Relaxed surfaces of Bi2InS4Cl (C2/m)

Miller indices refer to the conventional cell with roughly a = 12.6 Å, b = 3.9 Å, c = 8.6 Å, beta = 115.5°. A slab's termination, or an adsorbate's site, needn't be the most stable one. Unless it was free, the lattice is the bulk crystal's, which may come from another functional.

A (10-1) slab (6 Bi, 3 Cl, 3 In and 12 S atoms), relaxed in r2SCAN+rVV10:
24
Lattice="3.9036 0 0 0 11.6936 0 0 0 25.3904" pbc="T T F"
S 0 3.421 7.142
S 1.952 6.905 7.323
Cl 1.952 10.658 8.263
In 1.952 4.533 8.371
Bi 0 1.23 8.796
Bi 0 7.959 8.816
S 1.952 2.491 10.076
S 0 5.661 10.062
S 1.952 8.356 11.189
S 0 11.637 11.529
Bi 1.952 5.896 12.364
Cl 0 3.503 12.695
In 0 9.35 12.695
Bi 1.952 1.11 13.026
S 0 7.063 13.861
S 1.952 10.343 14.201
S 0 1.345 15.329
S 1.952 4.515 15.315
Bi 0 5.775 16.594
Bi 0 10.74 16.575
In 1.952 2.472 17.02
Cl 1.952 8.041 17.127
S 1.952 0.101 18.067
S 0 3.585 18.249

A (001) slab (8 Bi, 4 Cl, 4 In and 16 S atoms), relaxed in r2SCAN+rVV10:
32
Lattice="6.4565 0 0 2.3601 7.442 0 0 0 29.6711" pbc="T T F"
Cl 5.895 6.32 7.047
S 1.95 3.467 8.474
S 3.046 7.233 8.592
Bi 3.015 0.998 8.933
Bi 4.232 4.895 8.921
S 5.339 2.411 10.543
S 6.496 6.122 10.575
In 7.587 3.724 10.91
In 6.387 0.037 11.023
S 3.346 5.08 11.45
S 2.19 1.356 11.461
Bi 4.445 2.704 13.119
Bi 5.626 6.388 13.135
S 5.569 0.285 13.45
S 6.773 3.991 13.406
Cl 2.224 1.357 14.839
Cl 3.403 5.049 14.832
S 6.514 6.121 16.222
S 5.31 2.415 16.265
Bi 6.457 0.018 16.536
Bi 1.181 3.703 16.552
S 2.281 1.326 18.221
S 3.436 5.05 18.21
In 5.696 6.37 18.648
In 4.496 2.682 18.761
S 5.587 0.284 19.096
S 6.744 3.996 19.128
Bi 2.612 5.408 20.739
Bi 1.395 1.511 20.751
S 4.94 6.615 21.079
S 3.676 2.94 21.197
Cl 6.188 0.086 22.624

A (20-1) slab (12 Bi, 6 Cl, 6 In and 24 S atoms), relaxed in r2SCAN+rVV10:
48
Lattice="7.8073 0 0 1.9518 8.0799 0 0 0 31.8392" pbc="T T F"
Cl 1.946 5.369 6.344
S 3.912 8.005 8.221
S 7.789 8.003 8.206
Bi 3.881 5.423 8.367
Bi 7.825 5.418 8.359
In 7.794 0.179 9.923
In 3.911 0.12 9.965
S 3.89 2.688 10.088
S 7.809 2.725 10.07
S 1.946 5.596 10.103
S 5.851 5.638 10.224
S 1.919 0.24 11.812
S 5.881 0.285 11.807
Bi 5.845 2.988 11.905
Bi 1.941 2.899 11.969
Cl 3.86 5.109 13.029
Cl 7.848 5.122 13.012
Bi 1.957 7.332 13.994
Bi 5.86 7.324 14.005
S 3.9 1.937 14.1
S 7.81 1.951 14.127
S 3.911 7.582 15.827
S 7.8 7.592 15.836
In 1.952 2.078 15.92
In 5.855 2.078 15.92
S 5.863 4.644 16.003
S 1.944 4.653 16.012
S 3.901 2.204 17.712
S 7.81 2.218 17.739
Bi 3.898 4.904 17.846
Bi 7.803 4.912 17.834
Cl 1.995 7.126 18.81
Cl 5.815 7.113 18.827
Bi 5.866 1.168 19.934
Bi 1.962 1.256 19.87
S 1.984 3.916 20.028
S 5.83 3.87 20.032
S 7.812 6.597 21.615
S 3.91 6.639 21.736
S 3.902 1.431 21.77
S 7.821 1.468 21.752
In 3.917 3.976 21.916
In 7.799 4.035 21.875
Bi 1.975 6.812 23.472
Bi 5.838 6.818 23.48
S 1.943 4.231 23.618
S 5.874 4.232 23.633
Cl 3.909 6.867 25.495

A (10-1) slab (10 Bi, 5 Cl, 5 In and 20 S atoms), relaxed in r2SCAN+rVV10 with the first 14 atoms held:
40
Lattice="3.9036 0 0 0 11.6936 0 0 0 33.3961" pbc="T T F"
Bi 1.952 1.104 12.839
S 0 7.092 13.98
S 1.952 10.403 14.157
S 0 1.278 15.236
S 1.952 4.589 15.413
Bi 0 10.577 16.555
In 1.952 2.331 16.698
Cl 1.952 8.178 16.698
Bi 0 5.779 16.841
S 1.952 0.073 17.983
S 0 3.384 18.16
S 1.952 5.953 19.239
S 0 9.264 19.416
Bi 1.952 3.558 20.558
S 0 3.489 7.176
S 1.952 6.961 7.347
Cl 1.952 10.7 8.237
In 1.952 4.603 8.425
Bi 0 1.255 8.751
Bi 0 7.984 8.854
S 1.952 2.484 10.072
S 0 5.685 10.092
S 1.952 8.352 11.23
S 0 11.582 11.433
Bi 1.952 5.94 12.486
Cl 0 3.525 12.718
In 0 9.333 12.736
Cl 0 1.137 20.678
In 0 7.022 20.661
Bi 1.952 10.415 20.91
S 0 4.774 21.963
S 1.952 8.003 22.166
S 1.952 2.178 23.324
S 0 10.671 23.304
Bi 0 8.371 24.542
Bi 0 3.407 24.645
In 1.952 0.059 24.971
Cl 1.952 5.656 25.159
S 1.952 9.394 26.049
S 0 1.173 26.22
